Relaxed structures: SbY on amorphous Al2O3

The learned potential PET-MAD made the oxide and the electrode by melting and quenching. DFT then relaxed the atoms toward forces of 0.1 eV/Å.

A periodic stack of oxide and electrode (Al58O87Sb20Y19), relaxed in r2SCAN:
184
Lattice="10.5 0 0 0 10.5 0 0 0 27.6254" pbc="T T T"
O 6.177 3.17 0.267
O 8.923 4.314 0.318
Al 2.727 5.727 0.286
O 3.508 4.034 0.37
O 4.055 1.081 0.519
O 6.197 5.649 0.541
Al 5.828 1.469 0.565
Al 2.903 2.404 0.812
O 1.742 9.613 0.813
Al 3.544 9.826 0.754
O 1.055 5.739 1.002
Al 1.057 7.778 1.049
Al 7.288 4.356 1.126
Al 5.625 7.33 1.153
O 9.741 7.982 1.294
Al 10.078 4.99 1.503
O 3.919 6.555 1.482
O 10.219 0.816 1.652
O 4.939 9.172 1.683
O 6.219 1.115 2.259
O 8.809 5.867 2.394
O 2.388 2.239 2.5
O 8.03 9.453 2.53
Al 0.584 2.062 2.577
O 0.164 3.789 2.647
O 6.563 7.324 2.636
O 1.792 7.589 2.709
Al 8.418 7.67 2.728
Al 6.27 9.842 2.738
O 7.341 3.787 2.794
Al 3.2 6.459 3.125
Al 9.293 0.134 3.209
O 2.621 4.844 3.547
Al 6.672 2.337 3.628
Al 8.021 5.17 3.905
O 0.093 1.22 4.022
Al 3.07 3.132 3.958
O 7.981 1.068 4.132
O 4.815 2.673 4.191
Al 0.738 4.65 4.247
Al 0.939 8.032 4.164
O 5.85 9.226 4.323
O 10.067 9.173 4.254
Al 6.07 7.303 4.432
O 4.17 7.065 4.527
O 8.195 7.098 4.462
O 6.335 5.47 4.7
O 9.457 4.589 4.828
O 0.846 6.389 4.909
O 1.539 3.194 5.031
O 2.134 8.86 5.129
O 7.074 2.982 5.399
Al 0.536 1.817 5.605
O 3.337 1.334 5.853
Al 7.947 1.416 5.94
Al 4.924 2.079 5.947
Al 3.299 7.745 5.952
Al 5.781 9.536 6.061
Al 10.041 9.527 6.074
Al 2.65 10.289 6.117
Al 6.39 4.448 6.167
O 6.147 0.767 6.27
O 9.538 2.386 6.329
Al 8.15 7.11 6.258
O 6.569 7.926 6.31
O 0.905 0.211 6.387
Al 9.197 4.147 6.582
O 4.089 9.234 6.585
O 9.817 7.798 6.661
O 8.645 10.373 6.714
O 7.846 5.401 6.775
Al 0.694 6.51 6.777
O 5.042 3.576 6.971
O 2.302 7.019 7.147
O 0.099 4.946 7.352
Y 8.673 0.042 9.033
Sb 7.874 3.03 9.118
Y 4.955 3.315 9.314
Y 0.21 4.024 9.476
Sb 0.839 0.802 10.202
Sb 10.089 7.253 10.192
Y 2.488 8.612 10.443
Sb 4.47 0.529 10.479
Sb 2.871 5.216 10.515
Sb 7.026 8.971 11.024
Y 7.862 5.718 11.677
Y 2.492 2.505 12.208
Sb 9.685 3.464 12.363
Y 6.998 1.442 12.584
Y 9.964 9.137 12.613
Sb 5.465 4.136 12.734
Y 0.908 5.822 12.783
Sb 2.369 8.576 13.525
Y 5.402 7.723 14.15
Sb 9.56 0.94 14.323
Sb 8.745 6.889 14.582
Sb 5.449 0.097 15.047
Sb 1.985 3.808 15.132
Y 9.503 3.818 15.597
Y 1.906 0.678 15.737
Y 4.916 3.317 15.764
Y 1.479 6.833 16.145
Y 8.278 9.586 16.392
Sb 4.51 6.387 16.772
Sb 7.301 3.137 17.542
Sb 0.79 9.222 17.796
Sb 9.767 1.313 17.85
Sb 3.864 1.643 18.244
Y 7.253 6.033 18.241
Y 3.987 9.141 18.203
Sb 10.297 5.667 18.44
Y 1.563 3.352 19.114
Sb 6.814 8.797 19.439
Y 6.839 1.35 19.983
O 3.293 8.575 20.326
Al 10.155 0.778 20.404
O 7.17 5.67 20.399
O 0.697 2.164 20.765
O 1.998 4.824 20.825
Al 4.713 7.712 21.006
O 0.149 9.638 21.087
O 5.97 3.002 21.221
Al 0.543 5.859 21.153
O 8.695 1.231 21.261
Al 1.874 9.014 21.304
Al 6.048 4.761 21.4
O 4.566 5.803 21.358
Al 7.801 6.689 21.738
O 9.57 6.842 21.679
O 1.546 7.323 21.934
Al 3.239 4.611 22.087
Al 9.615 8.576 22.151
O 6.615 0.597 22.343
Al 0.613 2.828 22.38
O 5.038 8.742 22.427
O 7.855 8.349 22.582
O 2.33 3.072 22.664
O 0.058 4.54 22.703
Al 5.737 2.118 22.809
O 6.982 5.452 22.849
O 2.293 9.954 22.814
Al 8.362 1.302 23.053
O 4.625 3.659 23.248
O 10.243 1.512 23.329
Al 6.671 9.533 23.255
O 4.415 1.024 23.547
O 7.277 2.712 23.639
O 3.039 5.593 23.615
Al 2.08 7.049 23.578
O 10.361 9.102 23.645
Al 3.989 9.653 23.573
Al 3.254 2.267 23.894
Al 0.864 0.111 24.035
Al 7.149 4.381 24.252
O 8.011 0.065 24.373
Al 10.353 5.134 24.361
O 3.078 8.194 24.486
O 0.641 6.718 24.558
O 1.91 1.396 24.712
Al 4.129 4.73 24.738
O 5.596 9.355 24.71
O 8.704 4.774 25.003
Al 10.434 8.317 25.239
O 3.226 3.338 25.396
O 5.796 4.547 25.442
O 0.472 3.995 25.673
O 0.707 9.875 25.825
Al 1.635 2.678 25.873
Al 8.172 0.606 26.063
Al 3.326 7.675 26.127
O 8.956 2.094 26.201
O 9.215 7.612 26.177
Al 9.299 3.72 26.324
O 3.893 5.922 26.329
Al 5.851 9.367 26.43
O 6.514 0.47 26.878
O 4.178 8.992 26.908
Al 5.175 4.562 27.176
O 2.021 7.337 27.207
O 9.095 10.13 27.236
O 1.458 1.903 27.463
O 6.784 8.264 27.527
Al 8.622 8.452 27.536
Al 0.389 0.162 27.613

A periodic stack of oxide and electrode (Al58O87Sb20Y19), relaxed in r2SCAN:
184
Lattice="10.5 0 0 0 10.5 0 0 0 27.5276" pbc="T T T"
O 4.963 2.13 0.093
O 4.286 5.085 0.218
O 0.045 7.127 0.249
O 7.134 3.791 0.297
O 6.337 10.153 0.282
Al 6.186 8.455 0.51
Al 5.445 3.783 0.576
O 0.723 1.409 0.724
Al 0.892 3.178 0.922
O 7.886 7.925 0.896
Al 2.744 5.033 1.137
Al 6.06 1.071 1.154
O 0.812 9.332 1.254
O 4.682 8.227 1.365
Al 8.219 3.346 1.575
O 2.488 3.387 1.779
O 7.689 1.604 1.878
O 9.976 3.697 1.872
O 1.96 6.329 2.005
Al 0.62 7.606 1.986
Al 1.072 0.335 2.142
O 5.104 3.803 2.344
O 5.01 1.2 2.587
O 6.383 6.718 2.692
O 9.596 6.721 2.69
Al 7.997 7.518 2.715
Al 3.676 2.565 2.824
O 7.873 4.513 2.845
O 2.585 0.791 2.906
Al 4.838 7.587 2.954
Al 8.363 0.482 3.092
Al 6.188 4.988 3.131
O 10.149 0.443 3.175
O 7.807 9.28 3.285
Al 9.654 4.985 3.373
Al 4.089 0.056 3.545
O 3.985 6.205 3.625
Al 2.178 6.325 3.831
O 1.258 7.945 3.774
O 4.613 8.968 4.085
O 0.794 5.144 4.184
O 3.2 3.154 4.463
O 8.268 1.1 4.761
O 6.047 5.016 4.84
O 7.912 7.189 4.81
Al 10.206 0.552 4.977
O 4.201 0.801 5.134
O 8.954 4.552 5.131
Al 7.902 8.911 5.09
O 0.248 2.21 5.192
Al 0.548 8.514 5.341
O 9.522 9.451 5.446
Al 4.413 5.782 5.532
O 1.314 10.184 5.531
Al 1.749 3.062 5.618
Al 7.546 5.622 5.552
O 2.611 6.047 5.614
Al 4.292 2.554 5.861
Al 0.943 5.705 6.018
Al 5.039 8.915 5.971
O 6.665 9.831 6.008
O 5.224 7.223 6.09
Al 2.811 0.322 6.19
Al 9.64 3.264 6.157
Al 7.291 1.135 6.293
O 0.189 7.179 6.344
O 6.009 2.363 6.463
O 4.411 4.261 6.58
O 2.715 2.014 6.683
O 0.688 4.103 6.683
O 3.696 9.549 6.995
O 8.721 2.052 7.137
O 7.318 5.042 7.209
Al 5.916 3.932 7.465
Y 7.878 5.89 9.159
Y 3.416 9.502 9.213
Y 9.065 1.438 9.313
Sb 6.133 0.615 9.536
Sb 5.697 7.754 9.709
Sb 1.423 7.182 9.847
Sb 1.511 1.392 9.97
Sb 5.362 4.316 10.029
Sb 9.206 8.486 9.957
Sb 9.372 4.025 10.829
Y 4.039 1.952 11.531
Y 0.971 9.54 11.801
Y 3.728 6.585 11.931
Y 6.86 9.501 12.152
Sb 3.814 9.65 12.439
Y 9.667 6.575 12.563
Y 6.904 3.783 12.749
Y 0.499 2.653 12.924
Sb 9.344 0.245 13.512
Sb 3.088 4.038 13.536
Sb 6.496 6.772 13.625
Sb 5.816 1.242 14.233
Sb 1.56 7.646 14.237
Sb 9.129 4.437 14.648
Y 4.613 8.711 15.206
Y 1.239 5.24 15.92
Y 8.294 1.812 15.954
Y 0.244 9.682 15.985
Y 3.948 2.707 16.129
Y 7.317 6.063 16.599
Sb 0.827 2.248 16.763
Sb 7.771 9.163 16.834
Sb 4.162 5.833 16.946
Sb 3.106 10.311 17.471
Sb 6.563 3.14 18.194
Y 5.869 0.173 18.416
Sb 9.991 6.361 18.527
Y 2.541 7.672 18.552
Y 0.618 3.682 19.387
O 4.032 7.554 20.392
O 9.37 2.916 20.523
Al 7.737 3.631 20.49
O 5.712 10.232 20.598
O 1.525 7.599 20.711
O 2.257 4.864 20.787
Al 2.847 6.488 21.179
Al 4.512 9.05 21.21
O 1.293 2.262 21.258
Al 9.299 6.435 21.284
O 7.903 5.23 21.405
O 2.965 10.028 21.375
O 0.188 10.355 21.427
Al 1.428 9.115 21.52
O 8.375 0.554 21.647
Al 9.98 1.612 21.608
O 6.636 2.608 21.639
Al 6.67 0.79 21.652
O 8.771 8.024 21.695
O 3.691 2.463 21.855
Al 2.519 1.101 21.998
Al 2.279 3.61 21.956
Al 9.196 9.581 22.185
O 5.266 4.969 22.331
Al 5.161 3.257 22.358
Al 6.906 5.354 22.904
O 10.23 6.029 22.867
O 4.875 8.538 22.855
O 2.843 6.578 22.95
O 5.941 0.494 23.217
O 1.151 8.662 23.211
O 10.017 2.224 23.28
Al 1.157 6.925 23.523
O 1.861 0.877 23.608
O 2.131 3.731 23.688
Al 4.433 6.948 23.776
O 6.294 6.657 23.939
O 9.471 9.902 23.922
O 8.078 4.506 24.023
O 5.101 3.043 24.174
Al 5.291 9.582 24.299
Al 0.751 10.1 24.35
Al 8.861 2.908 24.421
Al 6.007 1.594 24.614
Al 1.045 2.396 24.612
Al 9.655 5.448 24.613
Al 3.557 3.853 24.797
O 7.761 1.563 25.036
O 6.982 9.18 24.997
O 4.083 5.552 25.064
O 0.751 6.262 25.103
O 10.188 3.766 25.238
O 4.138 8.336 25.158
Al 7.056 7.41 25.298
Al 8.414 10.296 25.286
O 4.861 0.518 25.392
O 0.364 1.002 25.586
O 8.688 6.878 25.676
O 2.807 2.604 25.821
O 1.22 9.12 25.783
Al 2.853 8.838 26.348
Al 3.753 1.28 26.558
Al 4.36 6.448 26.587
O 5.962 7.213 26.694
O 9.306 9.666 26.707
Al 1.179 6.274 26.781
O 2.749 7.137 26.957
Al 0.625 10.414 27.047
O 2.835 10.424 27.134
Al 9.136 7.929 27.161
O 1.428 4.66 27.478

A periodic stack of oxide and electrode (Al58O87Sb20Y19), relaxed in r2SCAN:
184
Lattice="10.5 0 0 0 10.5 0 0 0 27.7634" pbc="T T T"
Al 3.87 1.295 0.152
O 4.713 2.832 0.17
O 5.741 7.555 0.334
Al 2.12 5.555 0.446
O 5.181 10.489 0.508
Al 4.507 8.862 0.587
Al 9.311 5.47 0.651
Al 9.987 9.938 0.75
Al 6.291 3.267 0.79
O 8.677 3.759 0.848
Al 6.892 0.055 0.929
O 10.01 1.168 0.943
O 7.185 1.778 1.106
O 0.469 5.143 1.072
O 2.274 7.221 1.155
O 8.251 6.631 1.36
Al 1.393 1.215 1.507
Al 6.514 6.427 1.548
O 1.199 9.9 1.641
O 5.784 4.793 1.708
Al 8.86 2.192 1.79
O 9.576 8.785 1.96
O 3.18 1.427 2.104
O 2.641 4.636 2.069
O 4.135 8.909 2.352
O 6.93 9.603 2.464
O 0.687 2.525 2.637
Al 0.957 4.304 2.609
Al 4.258 4.768 2.734
Al 2.959 7.617 2.72
Al 8.168 8.176 2.789
O 6.74 7.127 3.172
Al 0.361 9.103 3.171
O 4.202 6.455 3.302
O 8.398 1.784 3.408
Al 5.387 9.668 3.419
Al 3.821 1.98 3.659
O 1.594 7.908 3.762
O 5.306 0.901 3.907
O 4.625 3.588 3.996
O 0.025 4.708 3.974
O 0.289 0.13 4.079
O 9.225 8.441 4.238
Al 0.723 1.871 4.324
Al 7.024 1.446 4.419
Al 5.518 6.971 4.416
O 2.396 2.423 4.737
O 5.346 8.664 4.893
Al 9.406 0.189 5.287
O 7.632 0.11 5.428
O 2.526 5.659 5.353
O 6.807 2.793 5.517
O 5.934 5.697 5.506
Al 1.765 7.214 5.488
O 10.072 1.826 5.68
Al 5.449 3.971 5.747
Al 10.267 5.012 5.656
Al 2.53 3.997 5.88
Al 9.342 7.949 5.91
O 0.093 6.731 5.996
O 2.139 8.678 6.304
O 8.644 4.885 6.39
O 0.861 3.85 6.506
O 7.761 7.565 6.503
O 9.914 9.511 6.543
O 4.023 3.711 6.755
Al 7.891 3.322 6.862
Y 6.321 9.262 6.856
Al 7.087 5.95 6.961
Al 0.244 2.342 7.337
Al 1.066 9.612 7.266
O 6.498 4.259 7.459
O 1.26 0.865 7.601
O 9.015 2.477 7.911
Sb 5.708 0.951 8.994
Y 4.879 3.955 8.966
Sb 5.695 7.092 9.121
Y 2.571 0.8 9.48
Sb 1.036 8.499 9.63
Sb 1.466 3.655 9.676
Y 8.473 1.997 10.002
Y 9.928 5.901 10.098
Y 2.937 6.326 10.852
Sb 7.752 4.439 11.405
Y 5.546 9.462 11.402
Sb 3.327 0.952 12.397
Sb 4.175 4.127 12.434
Sb 9.255 0.408 12.473
Y 1.315 9.131 12.576
Y 0.873 2.982 12.762
Sb 0.46 6.138 12.856
Y 8.012 7.48 13.244
Sb 4.731 7.061 13.267
Y 6.705 2.438 13.519
Sb 6.494 10.081 14.492
Y 2.704 5.564 15.097
Y 3.444 0.667 15.403
Sb 1.506 8.697 15.447
Y 9.619 0.184 15.556
Sb 1.232 2.89 15.977
Sb 5.165 3.244 15.971
Sb 8.269 6.703 16.098
Sb 8.439 3.056 16.174
Y 5.489 8.12 16.474
Y 6.597 1.033 17.669
Sb 8.491 8.873 17.968
Sb 3.805 6.151 18.085
Y 6.936 4.983 18.232
Y 1.747 8.405 18.339
Sb 3.947 10.346 18.297
Y 3.267 3.148 18.53
O 8.718 5.46 19.493
Sb 5.87 2.677 20.078
Al 9.589 6.965 20.106
O 0.579 8.05 20.211
O 2.309 3.781 20.415
Al 9.573 4.318 20.526
O 10.302 2.673 20.619
O 0.239 5.561 20.9
Al 1.45 2.54 21.333
O 8.517 7.737 21.34
O 8.509 0.428 21.369
Al 5.072 4.77 21.488
O 6.531 5.822 21.501
O 1.891 0.923 21.613
Al 1.863 5.187 21.608
Al 9.042 1.996 21.712
Al 1.196 8.378 21.808
O 8.534 3.763 21.902
O 3.621 5.733 21.913
Al 8.756 9.384 22.019
O 2.835 8.955 22.095
Al 7.065 7.29 22.409
Al 3.209 0.317 22.538
Al 7.334 4.728 22.681
O 1.572 6.824 22.729
O 10.447 9.281 22.693
O 1.437 3.69 22.788
Al 3.562 7.405 22.85
O 5.344 7.745 22.881
O 5.819 3.934 23.03
O 3.734 2.054 23.154
O 7.444 8.995 23.18
O 9.691 1.948 23.38
O 7.844 6.095 23.688
O 4.357 10.155 23.74
Al 5.822 9.205 23.816
Al 5.353 2.432 23.907
Al 2.839 3.415 24.127
O 6.813 1.506 24.282
Al 0.047 3.294 24.278
O 10.295 5.072 24.444
Al 0.188 9.37 24.433
Al 1.13 6.294 24.464
Al 8.512 1.358 24.621
O 2.576 5.175 24.572
O 3.233 7.713 24.661
O 10.332 7.613 24.797
O 1.69 10.114 25.017
O 1.514 2.567 25.058
Al 9.008 6.321 25.054
O 9.223 10.226 25.092
O 4.378 3.305 25.151
Al 3.683 9.479 25.39
O 9.155 2.715 25.624
O 5.52 8.873 25.559
O 5.207 5.991 25.834
Al 3.391 6.233 25.76
Al 2.061 1.142 25.919
O 7.897 7.582 25.958
O 3.755 0.682 26.141
Al 6.151 7.393 26.281
Al 8.831 9.008 26.357
O 1.656 6.621 26.539
Al 4.883 4.185 26.564
O 9.034 5.388 26.658
Al 8.391 3.751 26.76
O 6.665 3.922 26.919
O 3.231 8.828 27.127
O 0.021 8.916 27.136
O 3.458 5.063 27.217
Al 1.622 8.156 27.485
O 2.02 1.494 27.65
O 8.195 9.895 27.723
